Mg2PdO4 (Cmmm)

The starting structure is a guess, made by putting other elements into another crystal's structure, and relaxing or resizing it with learned potentials.

Structure relaxed by HSE06 in the program VASP. Relaxed separately: r2SCAN (VASP).

Computing times, on virtual CPUs of a shared Intel Xeon server
Method | k-points | One run
HSE06 (VASP) | 3×3×5 | not given
r2SCAN (VASP) | 5×5×9 | not given
SCAN (GPAW) | 5×5×9 | 18 min on 4 CPUs
HSE12s (VASP) | 3×3×5 | not given
HSE06+BSE (VASP) | 5×5×9 | not given
PBEsol+DMFT (w2dynamics) | 12×8×8 | not given
One run is the wall time to compute the 7-atom cell from scratch, at fixed geometry with those k-points, plus any analysis of its bands, orbitals and charges, which differs between methods. Semilocal runs correct the energies, forces and stresses of HSE06 (VASP) for a coarse k-mesh, and a single run's time leaves them out. The time of a method with +BSE in its name includes its semilocal bands and screening, but not the run whose gap it borrows. DMFT's k-points and times are for primitive cells, which can have fewer atoms, and one run covers its bands and all the iterations of its loop.

A mobility here is the drift mobility that phonons alone allow, with no impurities, defects or alloy disorder; a Hall mobility can be 0.6 to 2 times that. It is from the Boltzmann equation at its own method's geometry, with bands fitted to a separate HSE06 run and spin–orbit coupling added. The phonons and couplings are PBEsol's, as the program for them takes no meta-GGA. The phonons are adjusted to match the speeds of sound and zone-centre vibrations of that method, and PBEsol's permittivity is lowered by a rule tuned to measured ones. In tests with r2SCAN the mobility was 0.7 to 1.2 times the highest measured one for the purest crystals (Si, Ge, GaAs and InP). Across 33 crystals this ratio was typically 1.3, as it was with PBEsol, and between 0.8 and 5 in four cases out of five. A change of under about 10% can be numerical. The HSE06 k-mesh is coarse, which can put its gap about 0.05 eV off.

The crystal is orthorhombic (Cmmm). Its primitive cell in extended XYZ format, in Å:
7
Lattice="2.9782 -4.2351 0 2.9782 4.2351 0 0 0 2.9916" pbc="T T T"
O 1.672 0 0
O 4.284 0 0
O 2.978 -1.989 1.496
O 2.978 1.989 1.496
Mg 1.489 2.118 0
Mg 1.489 -2.118 0
Pd 2.978 0 1.496

Property | Method and value
Band gap (eV) | HSE06 gives 3.51, r2SCAN gives 1.94
Formation energy (eV/atom) | HSE06 gives −1.828, r2SCAN gives −2.009
Volume per atom (Å³) | HSE06 gives 10.78, r2SCAN gives 10.78
Electron mobility at 300 K (mean over directions), in cm²/(V s) | r2SCAN gives 57.2

In HSE06 the gap is direct. Dynamical mean-field theory (PBEsol+DMFT in w2dynamics; U = 5.2 eV and J = 0.7 eV on Pd d; a static U of 8 eV on O p) describes the paramagnet at 600 K. Such results depend on U and J, and a gap is typically 0.6 eV off. The paramagnet is an insulator, whose states are 47% Pd d just below the gap and 57% just above. It has a gap of about 2.5 eV and no large unscreened d moment. Excitons were added by the Bethe-Salpeter equation (HSE06+BSE, in VASP), on r2SCAN bands moved rigidly to the gap of HSE06. In tests, such excitons' binding energies lay 10 to 90% above those of published calculations. The ions are held still. In a polar crystal their screening weakens the real binding, at times severalfold if it is well under 1 eV. In HSE06+BSE, the lowest direct exciton's binding energy is 1.37 eV. The binding energy counts from the smallest direct gap, and that exciton is dark or weak.

At 0 K, PBEsol in the program Quantum ESPRESSO finds no imaginary vibration at the zone centre.